Relaxed surfaces of ScMo2CN2 (P63/mmc)

Miller indices refer to the conventional cell with roughly a = 3.0 Å, c = 16.3 Å. A slab's termination, or an adsorbate's site, needn't be the most stable one. Unless it was free, the lattice is the bulk crystal's, which may come from another functional.

A (0001) slab with C added as an adsorbate (9 C, 16 Mo, 16 N and 8 Sc atoms), relaxed in RPBE with the first 38 atoms held:
49
Lattice="3.0163 5.2244 0 -3.0163 5.2244 0 0 0 31.0461" pbc="T T F"
Sc 0 0.113 6.407
Sc 0 5.337 6.407
N -1.508 4.382 7.518
N 1.508 4.382 7.518
N 0 1.735 7.607
N 0 6.96 7.607
Mo 0 3.459 8.79
Mo 0 8.683 8.79
Mo -1.508 6.115 8.872
Mo 1.508 6.115 8.872
C -1.508 4.346 10.214
C 1.508 4.346 10.214
C 0 1.749 10.258
C 0 6.973 10.258
Mo 0 3.484 11.616
Mo -1.508 6.091 11.646
Mo 1.508 6.091 11.646
Mo 0 8.709 11.616
N 0 1.745 12.942
N -1.508 4.35 12.932
N 1.508 4.35 12.932
N 0 6.969 12.942
Sc -1.508 2.613 14.268
Sc 1.508 2.613 14.268
Sc 0 5.223 14.278
Sc 0 10.448 14.278
N 0 3.487 15.614
N -1.508 6.092 15.604
N 1.508 6.092 15.604
N 0 8.711 15.614
Mo 0 1.745 16.9
Mo -1.508 4.352 16.93
Mo 1.508 4.352 16.93
Mo 0 6.97 16.9
C 0 3.49 18.332
C -1.508 6.088 18.288
C 1.508 6.088 18.288
C 0 8.715 18.332
Mo 0.007 1.74 19.673
Mo 1.508 4.346 19.739
Mo -1.508 4.363 19.704
Mo -0.007 6.964 19.673
N -1.508 6.061 20.918
N 0.03 3.47 21.01
N -0.03 8.694 21.01
N 1.508 6.157 21.069
Sc -1.508 7.607 22.162
C 1.508 6.509 22.336
Sc -1.508 3.468 22.447

A (0001) slab (8 C, 16 Mo, 16 N and 8 Sc atoms), relaxed in RPBE with the first 38 atoms held:
48
Lattice="3.0163 5.2244 0 -3.0163 5.2244 0 0 0 31.0461" pbc="T T F"
Sc 0 0.113 6.407
Sc 0 5.337 6.407
N -1.508 4.382 7.518
N 1.508 4.382 7.518
N 0 1.735 7.607
N 0 6.96 7.607
Mo 0 3.459 8.79
Mo 0 8.683 8.79
Mo -1.508 6.115 8.872
Mo 1.508 6.115 8.872
C -1.508 4.346 10.214
C 1.508 4.346 10.214
C 0 1.749 10.258
C 0 6.973 10.258
Mo 0 3.484 11.616
Mo -1.508 6.091 11.646
Mo 1.508 6.091 11.646
Mo 0 8.709 11.616
N 0 1.745 12.942
N -1.508 4.35 12.932
N 1.508 4.35 12.932
N 0 6.969 12.942
Sc -1.508 2.613 14.268
Sc 1.508 2.613 14.268
Sc 0 5.223 14.278
Sc 0 10.448 14.278
N 0 3.487 15.614
N -1.508 6.092 15.604
N 1.508 6.092 15.604
N 0 8.711 15.614
Mo 0 1.745 16.9
Mo -1.508 4.352 16.93
Mo 1.508 4.352 16.93
Mo 0 6.97 16.9
C 0 3.49 18.332
C -1.508 6.088 18.288
C 1.508 6.088 18.288
C 0 8.715 18.332
Mo 0 1.721 19.674
Mo 0 6.945 19.674
Mo -1.508 4.376 19.757
Mo 1.508 4.376 19.757
N -1.508 6.101 20.94
N 1.508 6.101 20.94
N 0 3.456 21.028
N 0 8.681 21.028
Sc -1.508 7.724 22.136
Sc 1.508 7.724 22.136
